Relaxed point defects in Ac2ZrSe5 (Pnma)

Each is one defect in a periodic cell, named by the atoms that it adds and removes. Nearby atoms may have rearranged, and its site needn't be the most stable one. Unless it was free, the lattice is the bulk crystal's, which may come from another functional.

One interstitial H atom (Ac16HSe40Zr8, charge +1), loosely relaxed in r2SCAN:
65
Lattice="0 8.8192 -7.9254 0 8.8192 7.9254 12.2712 0 0" pbc="T T T"
Ac 2.059 8.822 -7.447
Se 5.277 8.514 -6.537
Se 11.435 8.541 -5.409
Se 2.506 11.048 -5.186
Se 2.307 6.625 -5.033
Ac 8.304 8.784 -4.619
Zr 12.135 11.052 -4.56
Se 6.061 10.983 -4.416
Ac 4.025 4.429 -3.451
Ac 3.915 8.832 -3.504
Zr 0.089 6.616 -3.397
Se 6.213 6.724 -3.411
Ac 4.024 13.216 -3.433
Se 9.886 11.017 -2.941
Se 9.727 6.668 -2.769
Se 0.831 4.131 -2.567
Se 0.811 9.131 -2.563
H 6.679 9.75 -2.567
Se 0.828 12.935 -2.575
Se 6.952 4.1 -1.432
Se 6.939 12.934 -1.384
Se 3.602 6.644 -1.185
Se 6.998 9.173 -1.194
Se 3.594 15.444 -1.209
Se 3.768 2.224 -1.066
Se 3.794 11.023 -1.042
Zr 6.209 6.513 -0.561
Zr 6.232 15.45 -0.598
Ac 10.181 4.422 -0.534
Se 0.085 6.627 -0.51
Ac 10.267 8.871 -0.521
Ac 10.162 13.224 -0.539
Se 0.056 15.44 -0.524
Se 12.178 2.233 0.483
Ac 2.081 4.44 0.508
Ac 2.104 8.824 0.538
Se 12.201 11.057 0.497
Ac 2.079 13.264 0.501
Zr 5.996 2.162 0.551
Zr 5.968 11.137 0.663
Se 8.467 6.661 1.002
Se 8.484 15.443 1.01
Se 8.637 2.231 1.149
Se 8.637 11.056 1.199
Se 5.303 4.671 1.411
Se 5.319 8.554 1.444
Se 5.27 13.612 1.445
Se 11.399 4.727 2.543
Se 11.42 8.542 2.544
Se 11.398 13.547 2.55
Se 2.519 11.055 2.766
Se 2.346 6.621 2.905
Ac 8.214 4.438 3.424
Ac 8.203 8.824 3.421
Zr 12.142 11.045 3.373
Ac 8.228 13.28 3.447
Se 6.049 11.076 3.494
Zr 0.105 6.623 4.525
Se 6.2 6.611 4.456
Ac 4.037 8.851 4.476
Se 9.908 11.051 4.996
Se 9.73 6.624 5.131
Se 0.825 9.131 5.354
Se 6.952 9.129 6.497
Ac 10.184 8.859 7.351

One interstitial H atom (Ac16HSe40Zr8, charge -1), loosely relaxed in r2SCAN:
65
Lattice="0 8.8192 -7.9254 0 8.8192 7.9254 12.2712 0 0" pbc="T T T"
Ac 2.079 8.776 -7.422
Se 5.276 8.515 -6.544
Se 11.422 8.515 -5.364
Se 2.527 11.021 -5.205
Se 2.311 6.57 -5.02
Ac 8.247 8.798 -4.468
Se 6.076 11.018 -4.494
Zr 12.169 11.02 -4.547
Se 6.216 6.597 -3.493
Ac 4.044 8.812 -3.521
Ac 4.038 13.23 -3.526
Ac 4.045 4.385 -3.434
Zr 0.1 6.631 -3.359
Se 9.943 11.021 -2.908
Se 9.743 6.621 -2.738
Se 0.864 9.123 -2.577
Se 0.862 12.927 -2.575
Se 0.769 4.132 -2.505
Se 6.977 4.104 -1.411
Se 7.005 9.096 -1.435
Se 7.003 12.934 -1.432
Se 3.79 11.029 -1.311
Se 3.628 6.623 -1.217
Se 3.615 15.419 -1.22
Se 3.765 2.201 -1.05
Zr 6.278 6.612 -0.601
Zr 6.261 15.406 -0.595
Ac 10.212 4.41 -0.513
Se 0.12 6.686 -0.465
Ac 10.197 8.846 -0.475
Ac 10.184 13.19 -0.478
Se 0.101 15.37 -0.467
Se 12.199 2.201 0.513
Ac 2.083 4.455 0.503
Ac 2.285 8.911 0.516
Zr 5.909 10.999 0.51
Se 12.242 11.015 0.504
Ac 2.218 13.168 0.51
Zr 6.022 2.195 0.571
Se 8.502 6.591 1.05
Se 8.486 15.435 1.056
Se 8.667 2.201 1.183
H 4.204 10.926 1.228
Se 8.637 11.018 1.22
Se 5.284 4.699 1.379
Se 5.353 8.425 1.397
Se 5.303 13.568 1.388
Se 11.429 4.708 2.559
Se 11.35 8.525 2.596
Se 11.362 13.514 2.589
Se 2.315 6.658 2.905
Se 2.392 11.03 2.939
Ac 8.204 8.81 3.436
Zr 12.063 11.017 3.412
Ac 8.208 13.219 3.443
Ac 8.244 4.419 3.453
Se 6.024 11.015 3.482
Se 6.211 6.615 4.444
Ac 4.044 8.839 4.497
Zr 0.098 6.601 4.562
Se 9.877 11.018 5.068
Se 9.739 6.595 5.188
Se 0.771 9.095 5.417
Se 6.972 9.103 6.521
Ac 10.195 8.813 7.416

One interstitial H atom (Ac16HSe40Zr8, atomic moments summing to 0.6 μB), loosely relaxed in r2SCAN:
65
Lattice="0 8.8192 -7.9254 0 8.8192 7.9254 12.2712 0 0" pbc="T T T"
Ac 2.072 8.82 -7.435
Se 5.281 8.523 -6.547
Se 11.432 8.534 -5.4
Se 2.509 11.034 -5.177
Se 2.313 6.618 -5.032
Ac 8.289 8.787 -4.599
Zr 12.14 11.044 -4.561
Se 6.066 10.992 -4.425
Ac 3.936 8.808 -3.481
Ac 4.05 4.429 -3.434
Zr 0.095 6.611 -3.384
Se 6.212 6.71 -3.444
Ac 4.028 13.211 -3.446
Se 9.895 11.026 -2.947
Se 9.733 6.662 -2.769
Se 0.83 4.122 -2.571
Se 0.807 9.13 -2.563
H 6.666 9.824 -2.559
Se 0.835 12.936 -2.575
Se 6.96 4.097 -1.433
Se 6.945 12.94 -1.384
Se 3.519 6.621 -1.224
Se 7.03 9.204 -1.214
Se 3.596 15.443 -1.215
Se 3.766 2.219 -1.071
Se 3.805 11.015 -1.051
Zr 6.168 6.583 -0.564
Zr 6.233 15.458 -0.603
Ac 10.153 4.422 -0.524
Se 0.064 6.619 -0.499
Ac 10.251 8.865 -0.515
Ac 10.158 13.222 -0.536
Se 0.061 15.435 -0.522
Zr 6.007 2.197 0.541
Se 12.178 2.226 0.482
Ac 2.073 4.432 0.499
Ac 2.1 8.818 0.524
Se 12.203 11.058 0.495
Ac 2.092 13.259 0.504
Zr 5.974 11.132 0.67
Se 8.485 6.661 1.032
Se 8.479 15.445 1.018
Se 8.649 2.211 1.16
Se 8.642 11.059 1.213
Se 5.287 4.674 1.408
Se 5.273 8.569 1.436
Se 5.269 13.611 1.44
Se 11.405 4.718 2.547
Se 11.429 8.547 2.547
Se 11.397 13.545 2.553
Se 2.52 11.058 2.77
Se 2.343 6.615 2.9
Ac 8.214 4.444 3.416
Ac 8.211 8.814 3.421
Zr 12.148 11.05 3.373
Se 6.058 11.062 3.49
Ac 8.224 13.269 3.467
Se 6.198 6.613 4.449
Zr 0.108 6.619 4.524
Ac 4.033 8.852 4.465
Se 9.917 11.041 4.998
Se 9.736 6.622 5.131
Se 0.833 9.123 5.356
Se 6.96 9.127 6.488
Ac 10.185 8.853 7.358
